Relaxed point defects in Ga2S3 (Cc)

Each is one defect in a periodic cell, named by the atoms that it adds and removes. Nearby atoms may have rearranged, and its site needn't be the most stable one. Unless it was free, the lattice is the bulk crystal's, which may come from another functional.

Ga in place of one S atom (Ga21S29, charge -1), relaxed in r2SCAN:
50
Lattice="-8.492 0 5.9939 -7.547 5.6356 -6.0826 -7.547 -5.6356 -6.0826" pbc="T T T"
Ga -12.868 0.828 -9.181
S -13.966 -1.07 -8.522
S -10.747 -2.868 -8.435
S -17.174 1.019 -8.375
S -10.848 0.984 -8.307
Ga -10.779 -2.81 -6.16
Ga -20.115 -0.996 -6.203
Ga -13.791 -1.036 -6.236
Ga -14.067 2.814 -6.157
Ga -7.522 -0.925 -6.063
S -18.014 -0.813 -5.475
S -21.451 0.864 -5.491
S -14.998 -2.866 -5.449
S -8.578 -2.867 -5.404
S -14.972 0.833 -5.39
S -8.833 0.833 -5.393
S -11.875 2.791 -5.385
S -11.784 -1.025 -5.325
S -8.643 4.576 -5.32
Ga -5.361 2.402 -3.317
Ga -11.649 -4.589 -3.15
Ga -18.428 2.762 -3.225
Ga -15.083 -2.831 -3.144
Ga -8.658 -2.818 -3.093
Ga -8.505 0.922 -3.106
Ga -14.996 0.989 -3.084
Ga -11.919 2.938 -3.071
S -16.257 2.826 -2.568
S -12.878 4.912 -2.461
S -6.453 -2.873 -2.382
S -12.882 -2.717 -2.431
S -16.149 -0.895 -2.397
S -9.762 -0.901 -2.381
S -3.319 -0.886 -2.351
S -9.708 2.796 -2.393
S -6.554 0.918 -2.11
S -13.057 1.313 -1.927
Ga -16.163 2.762 -0.216
Ga -13 -2.769 -0.117
Ga -9.542 -0.936 -0.081
Ga -9.653 2.905 -0.072
Ga -3.121 -0.966 -0.029
Ga -13.836 2.664 0.231
S -10.794 -2.787 0.561
S -4.314 0.919 0.637
S -13.951 -0.943 0.726
S -10.695 0.941 0.678
S -7.509 -1.034 0.759
Ga -10.497 0.929 3.006
S -8.437 0.968 3.774

Ga in place of one S atom (Ga21S29, charge -3), loosely relaxed in r2SCAN:
50
Lattice="-8.492 0 5.9939 -7.547 5.6356 -6.0826 -7.547 -5.6356 -6.0826" pbc="T T T"
Ga -12.987 1.325 -8.678
S -10.908 -2.872 -8.507
S -14.092 -0.849 -8.392
S -10.772 1.041 -8.308
Ga -13.886 2.394 -6.526
Ga -10.959 -2.821 -6.196
Ga -13.987 -1.045 -6.106
Ga -20.298 -0.856 -6.052
Ga -7.7 2.858 -6.085
S -8.793 -2.798 -5.626
S -15.06 -2.976 -5.427
S -11.915 -1.028 -5.352
S -15.204 0.722 -5.352
S -8.832 0.999 -5.412
S -18.241 -1.097 -5.271
S -11.761 2.804 -5.309
S -8.542 4.74 -5.282
S -21.454 0.851 -5.22
Ga -8.669 -2.689 -3.373
S -6.45 -2.224 -3.231
Ga -8.596 1.003 -3.15
Ga -18.238 2.753 -3.208
Ga -11.653 -4.604 -3.083
Ga -15.083 -2.847 -3.105
Ga -14.923 0.889 -3.118
Ga -11.928 2.855 -3.057
Ga -5.583 2.872 -3.115
S -9.552 -4.478 -2.358
S -12.904 -2.836 -2.386
S -16.145 -0.913 -2.437
S -9.788 -0.844 -2.432
S -16.051 2.814 -2.418
S -3.225 -0.942 -2.259
S -12.884 1.017 -2.255
S -6.565 1.083 -2.254
S -9.714 2.865 -2.33
S -12.87 4.825 -2.312
Ga -9.384 -1.152 -0.136
Ga -15.747 -0.935 -0.042
Ga -9.724 2.755 -0.039
Ga -13.15 -2.633 0.088
Ga -3.07 -0.987 0.076
S -7.28 -1.31 0.438
S -10.635 -2.916 0.604
S -10.636 0.743 0.625
S -13.954 2.83 0.579
S -4.369 0.84 0.686
Ga -13.744 -0.496 1.348
Ga -10.582 0.906 2.942
S -8.54 0.97 3.759

Ga in place of one S atom (Ga21S29, charge +2, atomic moments summing to 0.6 μB), loosely relaxed in r2SCAN:
50
Lattice="-8.492 0 5.9939 -7.547 5.6356 -6.0826 -7.547 -5.6356 -6.0826" pbc="T T T"
Ga -12.792 0.829 -9.185
S -10.804 -2.83 -8.477
S -14.06 -0.986 -8.456
S -17.214 0.984 -8.363
S -10.79 0.979 -8.3
Ga -10.898 -2.771 -6.155
Ga -20.256 -0.95 -6.219
Ga -13.856 -0.932 -6.12
Ga -14.029 2.907 -6.149
Ga -7.691 2.935 -6.147
Ga -7.601 -0.831 -6.002
S -8.665 -2.821 -5.463
S -21.53 0.871 -5.47
S -15.08 0.946 -5.478
S -11.822 2.834 -5.472
S -15.052 -2.791 -5.413
S -8.838 1.024 -5.43
S -8.645 4.764 -5.372
S -18.249 -0.985 -5.325
S -11.821 -0.969 -5.289
Ga -5.658 -1.058 -4.197
Ga -8.772 -2.859 -3.166
Ga -18.259 2.738 -3.167
Ga -5.409 2.772 -3.178
Ga -11.725 -4.63 -3.068
Ga -15.09 -2.824 -3.075
Ga -8.597 0.944 -3.147
Ga -14.857 1.005 -3.143
Ga -11.844 2.828 -3.14
S -6.365 0.737 -2.622
S -6.478 -2.823 -2.515
S -16.071 2.871 -2.466
S -9.749 -0.9 -2.403
S -3.305 -0.908 -2.423
S -9.604 2.863 -2.398
S -12.918 4.76 -2.429
S -12.903 -2.733 -2.279
S -16.045 -0.834 -2.316
S -12.803 1.005 -2.346
Ga -9.5 -0.926 -0.089
Ga -9.711 2.865 -0.073
Ga -3.171 -0.887 -0.037
Ga -12.855 -2.803 0.064
S -13.949 2.804 0.523
S -10.624 -2.849 0.609
S -10.766 0.888 0.609
S -7.435 -0.897 0.668
S -4.397 0.944 0.678
Ga -10.525 0.955 2.907
S -8.513 0.987 3.778

Ga in place of one S atom (Ga21S29, charge +4, atomic moments summing to 0.6 μB), loosely relaxed in r2SCAN:
50
Lattice="-8.492 0 5.9939 -7.547 5.6356 -6.0826 -7.547 -5.6356 -6.0826" pbc="T T T"
Ga -12.828 0.952 -8.611
S -10.771 -2.774 -8.439
S -14.093 -0.895 -8.394
S -17.121 0.901 -8.332
Ga -10.949 -2.798 -6.136
Ga -13.87 -0.945 -6.051
Ga -14.043 2.881 -6.05
S -11.775 2.756 -5.484
S -14.996 -2.869 -5.441
S -8.656 -2.802 -5.38
S -18.204 -1.016 -5.368
S -15.098 0.914 -5.401
S -8.718 0.901 -5.411
S -11.786 -0.935 -5.327
S -8.648 4.653 -5.282
Ga -15.055 -2.756 -3.155
Ga -11.805 2.685 -3.174
Ga -18.31 2.831 -3.211
Ga -8.421 0.931 -3.091
Ga -14.868 0.974 -3.114
Ga -11.614 -4.749 -3.049
Ga -8.655 -2.882 -2.972
Ga -5.457 2.795 -3.017
S -19.187 0.846 -2.704
S -12.855 -2.829 -2.461
S -16.096 2.859 -2.466
S -12.911 4.673 -2.462
S -16.129 -0.88 -2.405
S -9.661 -0.903 -2.379
S -3.343 -0.906 -2.354
S -9.612 2.808 -2.443
S -6.419 -2.758 -2.307
S -12.846 0.979 -2.238
S -6.395 0.965 -2.236
Ga -12.642 -2.21 -0.322
Ga -12.5 4.191 -0.308
Ga -16.134 2.784 -0.189
Ga -15.936 -4.773 -0.126
Ga -15.911 -0.865 -0.131
Ga -9.395 -0.894 -0.074
Ga -3.232 -0.912 -0.056
Ga -9.625 2.834 -0.122
S -10.639 -2.776 0.539
S -10.695 0.903 0.617
S -13.971 2.792 0.638
S -4.386 0.902 0.724
S -7.401 -0.923 0.828
S -13.954 -1.02 0.895
Ga -10.683 0.949 2.911
S -8.495 0.927 3.627

Ga in place of one S atom (Ga21S29, charge -2, atomic moments summing to 0.6 μB), loosely relaxed in r2SCAN:
50
Lattice="-8.492 0 5.9939 -7.547 5.6356 -6.0826 -7.547 -5.6356 -6.0826" pbc="T T T"
Ga -12.886 0.859 -9.175
S -10.798 -2.837 -8.422
S -14.033 -0.973 -8.448
S -17.189 1.021 -8.375
S -10.855 1.001 -8.313
Ga -10.797 -2.788 -6.157
Ga -13.816 -0.974 -6.194
Ga -14.04 2.831 -6.177
Ga -20.177 -1.121 -6.138
S -18.044 -0.819 -5.466
S -21.466 0.845 -5.478
S -15.042 0.881 -5.451
S -8.592 -2.853 -5.402
S -15.008 -2.834 -5.437
S -8.811 0.84 -5.374
S -11.836 2.809 -5.441
S -11.804 -1.018 -5.283
S -8.593 4.59 -5.321
Ga -5.48 2.531 -3.326
Ga -18.393 2.776 -3.2
Ga -11.675 -4.631 -3.137
Ga -15.103 -2.81 -3.135
Ga -8.67 -2.816 -3.093
Ga -8.508 0.913 -3.092
Ga -15.005 1.011 -3.148
Ga -11.917 2.911 -3.13
S -16.232 2.825 -2.524
S -12.896 -2.755 -2.422
S -6.458 -2.824 -2.403
S -16.153 -0.874 -2.398
S -9.764 -0.909 -2.357
S -3.313 -0.872 -2.354
S -9.715 2.793 -2.399
S -12.881 4.858 -2.444
S -12.973 1.146 -2.228
S -6.574 0.961 -2.082
Ga -12.996 -2.813 -0.105
Ga -16.008 -0.911 -0.066
Ga -9.515 -0.935 -0.055
Ga -16 2.766 -0.128
Ga -9.671 2.916 -0.076
Ga -3.066 -0.948 -0.039
Ga -13.669 2.392 0.27
S -10.78 -2.789 0.581
S -4.298 0.917 0.645
S -13.938 -0.975 0.713
S -10.703 0.936 0.656
S -7.475 -1.031 0.771
Ga -10.549 0.978 2.989
S -8.48 0.989 3.756
